Relaxed structures: Zn0.5Cd0.5Se/Cd0.5625Mg0.4375S on Zn0.625Cd0.375Se(001)

Each layer is strained to the substrate's lattice, and an alloy is one quasirandom cell.

Bulk Zn0.5Cd0.5Se, strained in its (001) plane (8 Cd, 16 Se and 8 Zn atoms), relaxed in r2SCAN+rVV10:
32
Lattice="8.235 0 0 0 8.235 0 0 0 11.8936" pbc="T T T"
Zn 0.04 0.037 0.817
Cd 4.068 0.046 0.819
Cd 0.046 4.066 0.801
Cd 4.066 4.066 0.808
Se 6.288 0.127 2.239
Se 1.938 0.002 2.374
Se 6.174 4.005 2.368
Se 2.055 4.118 2.501
Zn 2.023 2.024 3.79
Zn 6.214 2.025 3.781
Zn 2.023 6.213 3.791
Cd 6.222 6.224 3.779
Se 4.119 1.938 5.082
Se 0.001 2.057 5.204
Se 4.008 6.287 5.203
Se 0.12 6.175 5.326
Zn 0.034 0.036 6.621
Zn 4.081 0.036 6.617
Zn 0.033 4.08 6.626
Cd 4.07 4.072 6.627
Se 6.175 0.003 7.907
Se 2.057 0.121 8.033
Se 6.288 4.12 8.038
Se 1.932 4.007 8.166
Zn 2.022 2.02 9.588
Cd 6.227 2.013 9.605
Cd 2.013 6.226 9.587
Cd 6.227 6.227 9.599
Se 4.004 2.054 11.009
Se 0.129 1.931 11.15
Se 4.118 6.175 11.15
Se 0.005 6.29 11.29

A superlattice of the two layers (25 Cd, 11 Mg, 24 S, 24 Se and 12 Zn atoms), relaxed in r2SCAN:
96
Lattice="8.235 0 0 0 8.235 0 0 0 34.8978" pbc="T T T"
Zn 0.024 0.019 0.737
Cd 4.101 0.006 0.815
Cd 0.021 4.125 0.774
Cd 4.1 4.121 0.794
Se 6.313 0.092 2.234
Se 1.929 8.231 2.311
Se 6.184 4.032 2.376
Se 2.054 4.129 2.445
Zn 2.023 2.022 3.728
Zn 6.221 2.017 3.743
Zn 2.024 6.218 3.752
Cd 6.23 6.228 3.811
Se 4.116 1.937 5.041
Se 0.011 2.056 5.168
Se 3.995 6.282 5.191
Se 0.144 6.173 5.318
Zn 0.039 0.04 6.596
Zn 4.079 0.039 6.591
Zn 0.04 4.071 6.605
Cd 4.068 4.059 6.611
Se 6.178 0.005 7.883
Se 2.057 0.124 8.016
Se 6.293 4.118 8.021
Se 1.931 4.005 8.158
Zn 2.022 2.017 9.579
Cd 6.242 2.011 9.592
Cd 2.008 6.231 9.574
Cd 6.236 6.231 9.585
Se 4.009 2.048 10.986
Se 4.118 6.172 11.131
Se 0.134 1.914 11.151
Se 0.006 6.3 11.295
Zn 0.04 0.035 12.746
Cd 4.053 0.043 12.689
Cd 0.044 4.061 12.678
Cd 4.043 4.058 12.678
Se 6.255 0.135 14.138
Se 6.159 3.981 14.223
Se 1.961 0.007 14.298
Se 2.047 4.111 14.387
Cd 6.157 6.2 15.622
Zn 2.035 2.036 15.717
Zn 6.165 2.034 15.685
Zn 2.035 6.199 15.701
Se 8.208 2.039 17.066
Se 4.112 2.074 17.068
Se 4.012 6.142 17.144
Se 0.068 6.193 17.136
Cd 4.106 0.012 18.712
Mg 4.104 4.093 18.667
Cd 8.226 4.097 18.706
Cd 8.23 0.018 18.754
S 6.095 4.105 20.111
S 2.12 4.158 20.098
S 6.159 0 20.232
S 2.06 8.199 20.225
Mg 6.166 2.087 21.515
Mg 2.062 6.14 21.536
Mg 6.163 6.136 21.505
Cd 2.067 2.101 21.595
S 8.149 2.127 22.947
S 4.122 6.1 22.866
S 8.222 6.096 22.852
S 4.205 2.124 22.965
Mg 4.141 4.142 24.333
Mg 8.213 4.14 24.333
Cd 4.145 8.2 24.301
Cd 8.208 8.202 24.303
S 2.063 4.122 25.628
S 6.175 4.199 25.7
S 2.065 8.233 25.754
S 6.171 8.177 25.831
Cd 2.088 2.101 27.177
Cd 6.16 2.111 27.162
Cd 2.089 6.136 27.19
Mg 6.164 6.147 27.179
S 8.176 6.157 28.548
S 0.003 2.087 28.623
S 4.196 6.085 28.626
S 4.128 2.149 28.7
Cd 4.158 8.212 30.029
Cd 8.213 8.215 30.028
Mg 4.149 4.144 30.127
Cd 8.211 4.149 30.098
S 2.106 4.212 31.487
S 2.064 8.155 31.462
S 6.141 4.133 31.583
S 6.189 8.232 31.561
Cd 2.053 2.052 32.83
Mg 6.202 2.049 32.893
Mg 2.049 6.201 32.914
Mg 6.196 6.2 32.924
S 4.166 2.061 34.225
S 4.117 6.185 34.214
S 8.212 1.962 34.302
S 0.011 6.295 34.298
